Relaxed structures: F-43m ScNiSb(110) on Pm-3m CsBr(110)

1 cell of ScNiSb(110) on 1 of CsBr(110), with [1-10] along [001]; the film is strained by −0.4% and −0.4% in the plane and +0.3% along its normal. The learned potential PET-MAD placed the film on the substrate, for up to three pairs of terminations. DFT then relaxed up to 6 Å on each side of the interface, with the rest of the substrate held and the rest of the film rigid, and the same atoms of each slab alone.

The interface (6 Br, 6 Cs, 11 Ni, 11 Sb and 11 Sc atoms), relaxed in r2SCAN+rVV10:
45
Lattice="4.2709 0 0 0 6.04 0 0 0 53.76" pbc="T T F"
Cs 0 3.019 7.033
Br 2.135 6.035 7.019
Cs 0.011 0.009 10.043
Br 2.127 3.018 10.037
Br 2.135 0 13.073
Cs 0 3.02 13.073
Cs 0 0 16.093
Br 2.135 3.02 16.093
Br 2.143 0.034 19.07
Cs 0.007 3.059 19.142
Cs 0.016 0.109 22.06
Br 2.149 3.107 22.275
Sc 2.156 3.011 25.082
Sb 2.156 6.022 25.129
Ni 0.021 4.523 25.34
Ni 2.157 1.484 27.307
Sb 0.022 2.92 27.271
Sc 0.022 5.965 27.297
Sc 2.157 2.96 29.427
Ni 0.022 4.453 29.438
Sb 2.157 5.979 29.437
Ni 2.158 1.435 31.58
Sb 0.022 2.947 31.58
Sc 0.022 5.965 31.58
Sc 2.157 2.945 33.731
Ni 0.023 4.455 33.731
Sb 2.157 5.967 33.731
Ni 2.158 1.435 35.882
Sb 0.022 2.947 35.881
Sc 0.022 5.965 35.881
Sc 2.157 2.945 38.032
Ni 0.023 4.455 38.033
Sb 2.157 5.967 38.032
Ni 2.158 1.435 40.183
Sb 0.022 2.947 40.183
Sc 0.022 5.965 40.183
Sc 2.159 2.948 42.313
Ni 0.023 4.457 42.312
Sb 2.157 5.97 42.315
Ni 2.159 1.444 44.436
Sb 0.021 2.94 44.451
Sc 0.025 5.973 44.483
Ni 0.025 4.552 46.44
Sc 2.157 2.984 46.544
Sb 2.159 5.999 46.744

The slab of Pm-3m CsBr(110) alone (6 Br and 6 Cs atoms), relaxed in r2SCAN+rVV10:
12
Lattice="4.2709 0 0 0 6.04 0 0 0 28.8" pbc="T T F"
Cs 0 3.019 6.836
Br 2.135 6.035 6.823
Cs 0.011 0.009 9.846
Br 2.127 3.018 9.84
Br 2.135 0 12.876
Cs 0 3.02 12.876
Cs 0 0 15.896
Br 2.135 3.02 15.896
Cs 0 3.019 18.94
Br 2.135 0.003 18.955
Cs 0.002 0.008 21.969
Br 2.134 3.022 21.977

The strained slab of F-43m ScNiSb(110) alone (11 Ni, 11 Sb and 11 Sc atoms), relaxed in r2SCAN+rVV10:
33
Lattice="4.2709 0 0 0 6.04 0 0 0 35.84" pbc="T T F"
Sb 2.161 0.02 7.051
Sc 2.161 3.038 7.252
Ni 0.026 4.553 7.365
Ni 2.161 1.51 9.341
Sb 0.026 2.959 9.334
Sc 0.026 5.993 9.304
Sc 2.161 2.979 11.475
Ni 0.026 4.478 11.481
Sb 2.161 5.998 11.468
Ni 2.162 1.46 13.618
Sb 0.026 2.971 13.618
Sc 0.025 5.989 13.618
Sc 2.161 2.969 15.769
Ni 0.026 4.48 15.769
Sb 2.161 5.991 15.769
Ni 2.162 1.46 17.92
Sb 0.026 2.971 17.92
Sc 0.025 5.989 17.92
Sc 2.161 2.969 20.071
Ni 0.026 4.48 20.071
Sb 2.161 5.991 20.071
Ni 2.162 1.46 22.222
Sb 0.026 2.971 22.222
Sc 0.025 5.989 22.222
Sc 2.162 2.972 24.352
Ni 0.027 4.482 24.351
Sb 2.161 5.994 24.353
Ni 2.163 1.468 26.474
Sb 0.025 2.964 26.49
Sc 0.029 5.998 26.521
Ni 0.029 4.576 28.479
Sc 2.161 3.008 28.582
Sb 2.162 6.023 28.783
